Relaxed point defects in Sc4SbS3 (P63/mmc)

Each is one defect in a periodic cell, named by the atoms that it adds and removes. Nearby atoms may have rearranged, and its site needn't be the most stable one. Unless it was free, the lattice is the bulk crystal's, which may come from another functional.

One S vacancy (S41Sb14Sc56), relaxed in r2SCAN:
111
Lattice="-1.884 -9.7896 0 -7.5361 6.5264 0 -3.768 6.5264 -25.1954" pbc="T T T"
Sc -5.642 -1.064 -23.701
Sc -11.289 2.157 -23.7
Sc -7.536 2.177 -23.738
Sc -5.675 5.435 -23.7
Sc -9.42 5.45 -23.714
Sc -11.295 8.698 -23.713
Sc -7.546 8.697 -23.713
S -9.427 1.094 -22.253
S -5.654 1.079 -22.254
S -11.306 4.348 -22.27
S -7.527 4.355 -22.254
S -3.769 4.355 -22.27
S -5.647 7.615 -22.27
S -9.42 7.615 -22.246
Sc -5.651 -3.262 -20.835
Sc -7.55 -0.012 -20.819
Sc -9.423 3.284 -20.819
Sc -5.631 3.258 -20.819
Sc -11.306 6.51 -20.814
Sc -7.518 6.534 -20.814
Sc -9.433 9.802 -20.813
Sb -5.655 -1.092 -18.91
Sb -11.306 2.182 -18.91
Sb -7.535 2.176 -18.914
Sb -3.766 2.169 -18.907
Sb -9.413 5.444 -18.908
Sb -5.644 5.438 -18.91
Sb -7.542 8.705 -18.908
Sc -5.65 -3.263 -16.997
Sc -7.537 0.002 -17.006
Sc -3.766 -0.003 -17.003
Sc -9.416 3.265 -17.006
Sc -5.651 3.262 -17.006
Sc -7.532 6.528 -17.002
Sc -9.421 9.792 -17.003
S -7.536 -2.174 -15.559
S -3.766 -2.175 -15.559
S -9.419 1.089 -15.559
S -5.652 1.087 -15.56
S -3.767 4.35 -15.559
S -7.534 4.351 -15.559
S -9.419 7.615 -15.559
Sc -3.767 -4.35 -14.103
Sc -9.419 -1.087 -14.102
Sc -5.653 -1.089 -14.102
Sc -7.536 2.176 -14.102
Sc -3.767 2.176 -14.101
Sc -9.42 5.44 -14.102
Sc -5.651 5.438 -14.103
S -5.652 -3.264 -12.597
S -7.536 0 -12.598
S -3.769 -0.001 -12.598
S -9.42 3.264 -12.598
S -5.652 3.263 -12.597
S -1.884 3.263 -12.598
S -7.536 6.527 -12.598
Sc -7.537 -2.175 -11.092
Sc -3.768 -2.176 -11.093
Sc -9.421 1.087 -11.094
Sc -5.652 1.087 -11.094
Sc -7.535 4.352 -11.093
Sc -3.769 4.351 -11.093
Sc -9.421 7.613 -11.093
S -3.769 -4.352 -9.637
S -9.421 -1.087 -9.636
S -5.654 -1.088 -9.636
S -7.536 2.176 -9.636
S -3.769 2.174 -9.636
S -9.422 5.438 -9.636
S -5.652 5.438 -9.636
Sc -3.768 -6.529 -8.193
Sc -5.656 -3.265 -8.194
Sc -7.538 0.001 -8.189
Sc -3.772 -0.001 -8.189
Sc -9.422 3.266 -8.193
Sc -5.652 3.262 -8.189
Sc -7.538 6.526 -8.198
Sb -5.646 -5.442 -6.288
Sb -7.544 -2.175 -6.285
Sb -3.775 -2.181 -6.288
Sb -9.422 1.094 -6.288
Sb -5.653 1.087 -6.282
Sb -1.883 1.081 -6.286
Sb -7.533 4.355 -6.286
Sc -3.755 -6.539 -4.382
Sc -5.67 -3.271 -4.382
Sc -1.882 -3.247 -4.381
Sc -7.557 0.005 -4.376
Sc -3.765 -0.021 -4.376
Sc -5.638 3.276 -4.376
Sc -7.537 6.525 -4.361
S -7.541 -4.352 -2.925
S -3.769 -4.352 -2.95
S -9.419 -1.092 -2.925
S -5.661 -1.092 -2.942
S -1.882 -1.085 -2.925
S -7.535 2.184 -2.942
S -3.761 2.169 -2.942
Sc -5.642 -5.434 -1.482
Sc -1.894 -5.434 -1.482
Sc -7.513 -2.172 -1.495
Sc -3.768 -2.187 -1.482
Sc -5.652 1.087 -1.457
Sc -1.899 1.106 -1.495
Sc -7.546 4.328 -1.494
S -3.766 -6.537 0.001
S -5.663 -3.259 0.001
S -1.876 -3.257 0.001
S -7.544 -0.006 -0.001
S -3.758 -0.004 -0.001
S -5.654 3.274 -0.001
